Relaxed structures: Pnma MoO3(100) on Pnma La2TiO5(001)

3 cells of MoO3(100) on 1 of La2TiO5(001), with [001] along [010]; the film is strained by +0.5% and −0.6% in the plane and +0.6% along its normal. The learned potential PET-MAD placed the film on the substrate, for up to three pairs of terminations. DFT then relaxed up to 6 Å on each side of the interface, with the rest of the substrate held and the rest of the film rigid, and the same atoms of each slab alone.

The interface (16 La, 18 Mo, 94 O and 8 Ti atoms), relaxed in r2SCAN+rVV10:
136
Lattice="3.9194 0 0 0 10.9959 0 0 0 57.6" pbc="T T F"
O 2.942 2.511 7.066
La 0.976 3.834 7.29
O 2.947 8.784 7.634
O 2.945 5.235 7.93
Ti 0.974 8.959 8.061
O 0.979 10.551 8.768
La 2.939 1.129 8.971
O 0.978 2.503 9.196
O 0.983 7.912 9.496
La 2.944 6.413 9.798
O 0.984 5.174 10.584
O 2.937 2.94 10.884
Ti 0.994 3.421 10.868
O 2.939 10.926 11.134
La 0.98 9.537 11.558
O 2.94 8.006 11.873
O 0.98 3.003 12.656
La 2.939 1.494 12.961
O 0.98 0.092 13.429
Ti 2.939 7.625 13.721
O 0.98 8.112 13.682
O 2.939 5.906 14.199
La 0.98 4.445 14.707
O 2.939 3.089 14.869
O 2.939 8.587 15.351
La 0.98 9.943 15.513
O 2.939 0.408 16.021
Ti 2.939 2.127 16.499
O 0.98 2.614 16.538
O 0.98 5.59 16.791
La 2.939 6.992 17.259
O 0.98 8.501 17.564
O 2.939 2.495 18.345
La 0.98 4.004 18.651
O 2.939 5.406 19.118
O 2.939 8.382 19.371
Ti 0.98 8.868 19.41
O 0.98 10.588 19.888
La 2.939 1.053 20.396
O 0.98 2.409 20.558
O 0.98 7.906 21.04
La 2.939 6.551 21.202
O 0.98 5.09 21.71
O 2.939 2.884 22.227
Ti 0.98 3.371 22.188
O 2.939 10.904 22.48
La 0.98 9.502 22.948
O 2.939 7.993 23.253
O 0.979 3.011 24.052
La 2.939 1.484 24.361
O 0.979 0.1 24.782
O 0.981 8.036 25.02
Ti 2.916 7.582 25.057
O 2.932 5.848 25.527
La 0.974 4.481 26.155
O 2.936 3.041 26.456
O 2.939 8.607 26.629
La 0.976 9.93 26.921
O 2.932 0.453 27.338
Ti 2.916 2.074 27.992
O 0.98 5.745 27.997
O 0.983 2.343 28.274
La 2.941 7.087 28.497
O 0.977 8.433 28.706
O 2.909 1.749 30.429
O 2.892 5.465 30.613
O 2.886 8.866 30.608
Mo 2.754 1.707 32.116
O 0.999 1.711 32.304
Mo 2.707 5.367 32.289
Mo 2.718 9.027 32.266
O 0.965 5.362 32.465
O 0.967 9.033 32.463
O 2.993 3.521 32.745
O 2.993 10.887 32.702
O 2.983 7.189 32.858
O 3.007 1.701 34.556
O 3.016 5.353 34.585
O 3.013 9.049 34.59
O 1.126 3.518 34.908
O 1.131 7.199 34.925
O 1.124 10.88 34.903
Mo 3.315 3.518 35.126
Mo 3.323 7.204 35.126
Mo 3.313 10.88 35.126
O 3.138 3.538 36.786
O 3.138 7.203 36.786
O 3.138 10.868 36.786
O 1.189 1.694 37.407
O 1.189 5.359 37.407
O 1.189 9.025 37.407
Mo 1.35 1.723 39.073
Mo 1.35 5.388 39.073
Mo 1.35 9.053 39.073
O 3.074 1.762 39.3
O 3.074 5.427 39.3
O 3.074 9.092 39.3
O 1.047 3.57 39.62
O 1.047 7.235 39.62
O 1.047 10.9 39.62
O 1.038 1.739 41.428
O 1.038 5.404 41.428
O 1.038 9.069 41.428
O 2.925 3.554 41.757
O 2.925 7.219 41.757
O 2.925 10.884 41.757
Mo 0.732 3.578 41.977
Mo 0.732 7.243 41.977
Mo 0.732 10.909 41.977
O 0.891 3.594 43.644
O 0.891 7.259 43.644
O 0.891 10.925 43.644
O 2.856 1.757 44.25
O 2.856 5.422 44.25
O 2.856 9.087 44.25
Mo 2.69 1.756 45.914
Mo 2.69 5.421 45.914
Mo 2.69 9.086 45.914
O 0.963 1.755 46.14
O 0.963 5.42 46.14
O 0.963 9.085 46.14
O 3 3.587 46.451
O 3 7.253 46.451
O 3 10.918 46.451
O 2.983 1.755 48.28
O 2.983 5.42 48.28
O 2.983 9.085 48.28
O 1.104 3.587 48.622
O 1.104 7.252 48.622
O 1.104 10.918 48.622
Mo 3.29 3.585 48.832
Mo 3.29 7.25 48.832
Mo 3.29 10.916 48.832
O 3.112 3.587 50.488
O 3.112 7.253 50.488
O 3.112 10.918 50.488

The strained slab of Pnma MoO3(100) alone (18 Mo and 54 O atoms), relaxed in r2SCAN+rVV10:
72
Lattice="3.9194 0 0 0 10.9959 0 0 0 33.6" pbc="T T F"
O 2.86 1.725 6.895
O 2.86 5.391 6.894
O 2.86 9.056 6.895
Mo 2.686 1.726 8.551
Mo 2.686 5.391 8.551
Mo 2.686 9.056 8.551
O 0.952 1.726 8.766
O 0.952 5.392 8.766
O 0.953 9.057 8.766
O 2.994 3.559 9.096
O 2.995 7.224 9.096
O 2.994 10.89 9.096
O 2.995 1.725 10.919
O 2.995 5.391 10.919
O 2.995 9.056 10.918
O 1.116 3.558 11.242
O 1.116 7.223 11.242
O 1.116 10.888 11.242
Mo 3.307 3.558 11.458
Mo 3.307 7.223 11.458
Mo 3.307 10.888 11.458
O 3.133 3.559 13.119
O 3.133 7.225 13.119
O 3.133 10.89 13.119
O 1.183 1.716 13.74
O 1.183 5.381 13.74
O 1.183 9.046 13.74
Mo 1.344 1.744 15.406
Mo 1.344 5.409 15.406
Mo 1.344 9.075 15.406
O 3.068 1.783 15.633
O 3.068 5.448 15.633
O 3.068 9.114 15.633
O 1.041 3.591 15.953
O 1.041 7.256 15.953
O 1.041 10.922 15.953
O 1.032 1.76 17.761
O 1.032 5.425 17.761
O 1.032 9.091 17.761
O 2.92 3.575 18.089
O 2.92 7.24 18.089
O 2.92 10.906 18.089
Mo 0.726 3.599 18.31
Mo 0.726 7.265 18.31
Mo 0.726 10.93 18.31
O 0.886 3.615 19.977
O 0.886 7.281 19.977
O 0.886 10.946 19.977
O 2.85 1.778 20.583
O 2.85 5.443 20.583
O 2.85 9.109 20.583
Mo 2.685 1.777 22.247
Mo 2.685 5.442 22.247
Mo 2.685 9.108 22.247
O 0.957 1.776 22.473
O 0.957 5.441 22.473
O 0.957 9.107 22.473
O 2.994 3.609 22.784
O 2.994 7.274 22.784
O 2.994 10.939 22.784
O 2.977 1.776 24.613
O 2.977 5.441 24.613
O 2.977 9.107 24.613
O 1.098 3.608 24.955
O 1.098 7.274 24.955
O 1.098 10.939 24.955
Mo 3.284 3.606 25.165
Mo 3.284 7.272 25.165
Mo 3.284 10.937 25.165
O 3.106 3.609 26.82
O 3.106 7.274 26.82
O 3.106 10.939 26.82

The interface (16 La, 18 Mo, 94 O and 8 Ti atoms), relaxed in r2SCAN+rVV10:
136
Lattice="3.9194 0 0 0 10.9959 0 0 0 60.48" pbc="T T F"
La 2.944 6.976 7.455
O 0.983 8.088 7.542
O 2.899 5.631 9.027
O 2.946 8.518 9.235
Ti 0.978 8.883 9.361
O 0.982 10.592 9.795
La 2.939 1.161 10.384
O 0.978 2.38 10.562
O 0.983 7.931 10.934
La 2.94 6.422 11.151
O 0.98 5.184 11.932
Ti 0.984 3.417 12.126
O 2.939 2.945 12.175
O 2.939 10.953 12.354
La 0.98 9.495 12.862
O 2.94 8.036 13.184
O 0.98 3.003 13.95
La 2.939 1.494 14.256
O 0.98 0.092 14.723
Ti 2.939 7.625 15.015
O 0.98 8.112 14.977
O 2.939 5.906 15.494
La 0.98 4.445 16.001
O 2.939 3.089 16.164
O 2.939 8.587 16.645
La 0.98 9.943 16.807
O 2.939 0.408 17.315
Ti 2.939 2.127 17.794
O 0.98 2.614 17.832
O 0.98 5.59 18.085
La 2.939 6.992 18.553
O 0.98 8.501 18.858
O 2.939 2.495 19.639
La 0.98 4.004 19.945
O 2.939 5.406 20.412
O 2.939 8.382 20.666
Ti 0.98 8.868 20.704
O 0.98 10.588 21.183
La 2.939 1.053 21.69
O 0.98 2.409 21.853
O 0.98 7.906 22.334
La 2.939 6.551 22.496
O 0.98 5.09 23.004
O 2.939 2.884 23.521
Ti 0.98 3.371 23.483
O 2.939 10.904 23.774
La 0.98 9.502 24.242
O 2.939 7.993 24.547
O 0.979 2.964 25.311
La 2.939 1.503 25.64
O 0.979 0.056 26.115
O 0.978 8.054 26.326
Ti 2.938 7.587 26.385
O 2.936 5.822 26.59
La 0.976 4.554 27.332
O 2.935 3.086 27.532
O 2.937 8.633 27.944
La 0.977 9.903 28.105
O 2.936 0.397 28.669
Ti 2.934 2.133 29.113
O 0.974 2.474 29.186
O 0.967 5.39 29.43
O 2.931 2.916 30.877
La 0.974 4.065 31.059
O 0.746 2.243 33.217
O 0.724 5.724 33.199
O 0.716 9.508 33.158
Mo 0.574 9.503 34.82
Mo 0.562 2.171 34.888
Mo 0.548 5.831 34.89
O 2.733 9.496 35.031
O 2.731 2.183 35.071
O 2.722 5.831 35.052
O 0.823 0.339 35.401
O 0.819 7.657 35.386
O 0.82 4.011 35.457
O 0.844 2.171 37.221
O 0.839 5.843 37.202
O 0.838 9.501 37.217
O 2.878 0.337 37.547
O 2.876 7.67 37.545
O 2.881 4.012 37.556
Mo 1.149 0.334 37.759
Mo 1.153 4.006 37.759
Mo 1.147 7.678 37.758
O 0.967 0.343 39.417
O 0.967 4.008 39.417
O 0.967 7.673 39.417
O 2.938 2.186 40.037
O 2.938 5.852 40.037
O 2.938 9.517 40.037
Mo 3.098 2.158 41.704
Mo 3.098 5.823 41.704
Mo 3.098 9.489 41.704
O 0.903 2.119 41.93
O 0.903 5.784 41.93
O 0.903 9.45 41.93
O 2.795 0.311 42.251
O 2.795 3.976 42.251
O 2.795 7.641 42.251
O 2.787 2.142 44.058
O 2.787 5.807 44.058
O 2.787 9.472 44.058
O 0.754 0.327 44.387
O 0.754 3.992 44.387
O 0.754 7.657 44.387
Mo 2.48 0.302 44.608
Mo 2.48 3.968 44.608
Mo 2.48 7.633 44.608
O 2.64 0.286 46.274
O 2.64 3.952 46.274
O 2.64 7.617 46.274
O 0.684 2.124 46.88
O 0.684 5.789 46.88
O 0.684 9.454 46.88
Mo 0.519 2.125 48.545
Mo 0.519 5.79 48.545
Mo 0.519 9.455 48.545
O 2.711 2.126 48.771
O 2.711 5.791 48.771
O 2.711 9.456 48.771
O 0.829 0.293 49.081
O 0.829 3.958 49.081
O 0.829 7.624 49.081
O 0.811 2.126 50.911
O 0.811 5.791 50.911
O 0.811 9.456 50.911
O 2.853 0.293 51.252
O 2.853 3.959 51.252
O 2.853 7.624 51.252
Mo 1.119 0.295 51.462
Mo 1.119 3.961 51.462
Mo 1.119 7.626 51.462
O 0.941 0.293 53.118
O 0.941 3.958 53.118
O 0.941 7.624 53.118

The interface (16 La, 18 Mo, 94 O and 8 Ti atoms), relaxed in r2SCAN+rVV10:
136
Lattice="3.9194 0 0 0 10.9959 0 0 0 60.48" pbc="T T F"
La 2.939 7.465 7.161
O 0.976 6.422 7.501
O 0.981 9.132 7.663
O 2.94 8.225 9.391
Ti 0.977 8.872 9.428
O 0.979 10.458 10.255
La 2.939 1.049 10.468
O 0.979 2.314 10.577
O 0.981 7.804 11.108
La 2.941 6.545 11.284
O 0.983 5.094 11.84
Ti 0.985 3.352 12.142
O 2.938 2.851 12.211
O 2.939 10.923 12.469
La 0.98 9.512 12.865
O 2.939 7.957 13.206
O 0.98 3.003 14.002
La 2.939 1.494 14.307
O 0.98 0.092 14.775
O 0.98 8.112 15.028
Ti 2.939 7.625 15.066
O 2.939 5.906 15.545
La 0.98 4.445 16.053
O 2.939 3.089 16.215
O 2.939 8.587 16.696
La 0.98 9.943 16.859
O 2.939 0.408 17.366
Ti 2.939 2.127 17.845
O 0.98 2.614 17.884
O 0.98 5.59 18.137
La 2.939 6.992 18.604
O 0.98 8.501 18.91
O 2.939 2.495 19.691
La 0.98 4.004 19.996
O 2.939 5.406 20.464
O 2.939 8.382 20.717
Ti 0.98 8.868 20.755
O 0.98 10.588 21.234
La 2.939 1.053 21.742
O 0.98 2.409 21.904
O 0.98 7.906 22.385
La 2.939 6.551 22.548
O 0.98 5.09 23.055
Ti 0.98 3.371 23.534
O 2.939 2.884 23.573
O 2.939 10.904 23.826
La 0.98 9.502 24.293
O 2.939 7.993 24.599
O 0.978 3.05 25.397
La 2.938 1.488 25.701
O 0.978 0.079 26.122
O 0.979 8.104 26.4
Ti 2.937 7.62 26.463
O 2.936 5.866 26.804
La 0.976 4.443 27.375
O 2.934 3.132 27.468
O 2.938 8.657 28.033
La 0.977 9.943 28.114
O 2.935 0.497 28.437
Ti 2.932 2.157 29.117
O 0.972 2.531 29.124
O 2.932 4.375 30.093
O 2.928 2.106 31.007
La 0.969 3.562 31.23
O 0.81 8.996 33.319
O 0.845 1.9 33.388
O 0.835 5.207 33.37
Mo 0.677 9.013 34.983
Mo 0.672 1.698 35.058
Mo 0.662 5.341 35.062
O 2.832 1.69 35.229
O 2.827 5.344 35.216
O 2.829 9.008 35.194
O 0.911 10.854 35.538
O 0.91 7.168 35.558
O 0.91 3.527 35.658
O 0.943 1.677 37.382
O 0.942 5.355 37.38
O 0.937 9.014 37.384
O 2.978 3.517 37.731
O 2.972 7.184 37.717
O 2.971 10.842 37.715
Mo 1.251 3.515 37.932
Mo 1.243 7.19 37.931
Mo 1.242 10.838 37.931
O 1.065 3.514 39.592
O 1.065 7.179 39.592
O 1.065 10.845 39.592
O 3.035 1.692 40.212
O 3.035 5.358 40.212
O 3.035 9.023 40.212
Mo 3.196 1.664 41.879
Mo 3.196 5.33 41.879
Mo 3.196 8.995 41.879
O 1 1.625 42.105
O 1 5.29 42.105
O 1 8.956 42.105
O 2.893 3.482 42.426
O 2.893 7.148 42.426
O 2.893 10.813 42.426
O 2.884 1.648 44.233
O 2.884 5.313 44.233
O 2.884 8.979 44.233
O 0.852 3.498 44.562
O 0.852 7.164 44.562
O 0.852 10.829 44.562
Mo 2.578 3.474 44.783
Mo 2.578 7.139 44.783
Mo 2.578 10.805 44.783
O 2.737 3.458 46.449
O 2.737 7.123 46.449
O 2.737 10.789 46.449
O 0.782 1.63 47.055
O 0.782 5.295 47.055
O 0.782 8.961 47.055
Mo 0.617 1.631 48.72
Mo 0.617 5.296 48.72
Mo 0.617 8.962 48.72
O 2.809 1.632 48.946
O 2.809 5.297 48.946
O 2.809 8.963 48.946
O 0.927 3.465 49.256
O 0.927 7.13 49.256
O 0.927 10.795 49.256
O 0.909 1.632 51.085
O 0.909 5.297 51.085
O 0.909 8.963 51.085
O 2.95 3.465 51.427
O 2.95 7.13 51.427
O 2.95 10.796 51.427
Mo 1.217 3.467 51.637
Mo 1.217 7.132 51.637
Mo 1.217 10.798 51.637
O 1.038 3.465 53.293
O 1.038 7.13 53.293
O 1.038 10.795 53.293
